Relaxed structures: P213 RuSi(100) on R-3m AgInO2(01-12)

2 cells of RuSi(100) on 2 of AgInO2(01-12), with [01-1] along [2-1-10]; the film is strained by −1.0% and −1.5% in the plane and +1.7% along its normal. The learned potential PET-MAD placed the film on the substrate, for up to three pairs of terminations. DFT then relaxed up to 6 Å on each side of the interface, with the rest of the substrate held and the rest of the film rigid, and the same atoms of each slab alone.

The interface (18 Ag, 18 In, 36 O, 40 Ru and 40 Si atoms), relaxed in r2SCAN+rVV10:
152
Lattice="6.5509 0 0 0 6.5816 0 0 0 60.48" pbc="T T F"
O 3.275 2.051 6.876
O 6.55 2.051 6.876
In 1.637 3.17 7.515
In 4.913 3.17 7.515
Ag 0.001 0.081 7.569
Ag 3.276 0.081 7.569
O 0 4.594 7.978
O 3.275 4.594 7.978
O 1.638 2.88 9.647
O 4.913 2.88 9.647
In 0 4.196 10.15
In 3.276 4.196 10.15
Ag 1.64 0.893 10.234
Ag 4.916 0.893 10.234
O 1.638 5.473 10.765
O 4.913 5.473 10.765
O 0 3.678 12.278
O 3.276 3.678 12.278
Ag 0 1.691 12.874
Ag 3.276 1.691 12.874
In 1.638 4.982 12.874
In 4.913 4.982 12.874
O 0 6.286 13.47
O 3.276 6.286 13.47
O 1.638 4.493 14.995
O 4.913 4.493 14.995
Ag 1.638 2.506 15.591
Ag 4.913 2.506 15.591
In 0 5.797 15.591
In 3.276 5.797 15.591
O 1.638 0.519 16.187
O 4.913 0.519 16.187
O 0 5.309 17.712
O 3.276 5.309 17.712
In 1.638 0.031 18.308
In 4.913 0.031 18.308
Ag 0 3.321 18.308
Ag 3.276 3.321 18.308
O 0 1.334 18.904
O 3.276 1.334 18.904
O 1.638 6.123 20.429
O 4.913 6.123 20.429
In 0 0.846 21.025
In 3.276 0.846 21.025
Ag 1.638 4.136 21.025
Ag 4.913 4.136 21.025
O 1.638 2.15 21.621
O 4.913 2.15 21.621
O 0 0.357 23.146
O 3.276 0.357 23.146
In 1.638 1.661 23.742
In 4.913 1.661 23.742
Ag 0 4.952 23.742
Ag 3.276 4.952 23.742
O 0 2.964 24.338
O 3.276 2.964 24.338
O 1.634 1.132 25.832
O 4.926 1.152 25.849
In 0.016 2.491 26.428
Ag 1.662 5.7 26.408
In 3.273 2.436 26.454
Ag 4.902 5.732 26.471
O 1.663 3.733 27.123
O 4.9 3.743 27.147
O 0.03 1.837 28.468
O 3.25 1.846 28.517
Ag 0.058 6.358 28.779
In 4.963 3.045 29.211
In 1.639 2.998 29.261
O 0.013 4.455 29.627
Ag 3.928 0.062 29.758
O 2.607 4.769 30.138
Ru 0.833 5.304 31.325
Si 6.389 1.029 31.597
Ru 4.191 2.057 31.574
Si 3.308 4.239 31.583
Si 2.394 0.463 32.19
Si 5.731 3.78 32.314
Ru 1.508 2.677 32.411
Ru 4.826 5.977 32.473
Ru 2.451 5.146 33.702
Ru 5.778 1.858 33.811
Si 0.237 6.04 33.811
Si 3.503 2.735 33.857
Si 4.11 0.048 34.659
Si 0.873 3.342 34.656
Ru 1.72 1.097 34.835
Ru 4.957 4.393 34.846
Ru 4.113 1.952 36.1
Ru 0.841 5.241 36.067
Si 6.339 1.071 36.234
Si 3.055 4.373 36.235
Si 2.473 0.49 37.04
Si 5.748 3.781 37.04
Ru 1.605 2.718 37.214
Ru 4.881 6.009 37.214
Ru 5.725 1.872 38.457
Ru 2.449 5.163 38.457
Si 3.506 2.738 38.635
Si 0.23 6.029 38.635
Si 4.096 0.046 39.431
Si 0.821 3.337 39.431
Ru 1.687 1.106 39.603
Ru 4.963 4.397 39.603
Ru 4.124 1.955 40.849
Ru 0.848 5.246 40.849
Si 6.341 1.082 41.024
Si 3.065 4.373 41.024
Si 2.473 0.49 41.823
Si 5.748 3.781 41.823
Ru 1.605 2.718 41.996
Ru 4.881 6.009 41.996
Ru 5.725 1.872 43.24
Ru 2.449 5.163 43.24
Si 3.506 2.738 43.418
Si 0.23 6.029 43.418
Si 4.096 0.046 44.214
Si 0.821 3.337 44.214
Ru 1.687 1.106 44.385
Ru 4.963 4.397 44.385
Ru 4.124 1.955 45.632
Ru 0.848 5.246 45.632
Si 6.341 1.082 45.806
Si 3.065 4.373 45.806
Si 2.473 0.49 46.605
Si 5.748 3.781 46.605
Ru 1.605 2.718 46.779
Ru 4.881 6.009 46.779
Ru 5.725 1.872 48.023
Ru 2.449 5.163 48.023
Si 3.506 2.738 48.2
Si 0.23 6.029 48.2
Si 4.096 0.041 48.993
Si 0.82 3.332 48.993
Ru 1.698 1.095 49.157
Ru 4.974 4.385 49.157
Ru 4.112 1.972 50.403
Ru 0.837 5.263 50.403
Si 6.33 1.107 50.551
Si 3.054 4.398 50.551
Si 2.469 0.498 51.422
Ru 1.569 2.756 51.439
Si 5.745 3.789 51.422
Ru 4.845 6.046 51.439
Ru 5.721 1.774 52.778
Ru 2.445 5.065 52.778
Si 3.539 2.77 52.944
Si 0.264 6.06 52.944
Si 4.061 0.126 53.652
Ru 1.879 1.19 53.685
Si 0.785 3.416 53.652
Ru 5.154 4.481 53.685

The strained slab of P213 RuSi(100) alone (40 Ru and 40 Si atoms), relaxed in r2SCAN+rVV10:
80
Lattice="6.5509 0 0 0 6.5816 0 0 0 35.84" pbc="T T F"
Ru 4.192 2.118 6.812
Ru 0.916 5.409 6.812
Si 6.389 1.014 6.879
Si 3.113 4.305 6.879
Si 2.527 0.472 7.528
Si 5.803 3.763 7.528
Ru 1.542 2.658 7.773
Ru 4.817 5.949 7.773
Ru 5.778 1.828 9.089
Si 3.541 2.727 9.093
Ru 2.502 5.119 9.089
Si 0.265 6.018 9.093
Si 4.155 0.019 9.978
Si 0.879 3.31 9.978
Ru 1.719 1.07 10.146
Ru 4.994 4.361 10.146
Ru 4.126 1.932 11.386
Ru 0.851 5.222 11.386
Si 6.349 1.051 11.534
Si 3.074 4.341 11.534
Si 2.487 0.464 12.344
Si 5.762 3.755 12.344
Ru 1.62 2.692 12.518
Ru 4.895 5.983 12.518
Ru 5.739 1.846 13.762
Ru 2.463 5.137 13.762
Si 3.52 2.712 13.939
Si 0.244 6.003 13.939
Si 4.11 0.019 14.736
Si 0.835 3.31 14.736
Ru 1.702 1.08 14.907
Ru 4.977 4.37 14.907
Ru 4.138 1.928 16.154
Ru 0.862 5.219 16.154
Si 6.355 1.056 16.328
Si 3.079 4.346 16.328
Si 2.487 0.464 17.127
Si 5.762 3.755 17.127
Ru 1.62 2.692 17.3
Ru 4.895 5.983 17.3
Ru 5.739 1.846 18.544
Ru 2.463 5.137 18.544
Si 3.52 2.712 18.722
Si 0.244 6.003 18.722
Si 4.11 0.019 19.518
Si 0.835 3.31 19.518
Ru 1.702 1.08 19.689
Ru 4.977 4.37 19.689
Ru 4.138 1.928 20.936
Ru 0.862 5.219 20.936
Si 6.355 1.056 21.11
Si 3.079 4.346 21.11
Si 2.487 0.464 21.91
Si 5.762 3.755 21.91
Ru 1.62 2.692 22.083
Ru 4.895 5.983 22.083
Ru 5.739 1.846 23.327
Ru 2.463 5.137 23.327
Si 3.52 2.712 23.504
Si 0.244 6.003 23.504
Si 4.11 0.015 24.297
Si 0.835 3.306 24.297
Ru 1.712 1.068 24.461
Ru 4.988 4.359 24.461
Ru 4.126 1.946 25.707
Ru 0.851 5.236 25.707
Si 6.344 1.08 25.855
Si 3.068 4.371 25.855
Si 2.483 0.472 26.727
Ru 1.583 2.729 26.744
Si 5.759 3.763 26.727
Ru 4.859 6.02 26.744
Ru 5.735 1.747 28.082
Ru 2.459 5.038 28.082
Si 3.553 2.743 28.248
Si 0.278 6.034 28.248
Si 4.075 0.099 28.956
Ru 1.893 1.163 28.989
Si 0.799 3.39 28.956
Ru 5.168 4.454 28.989
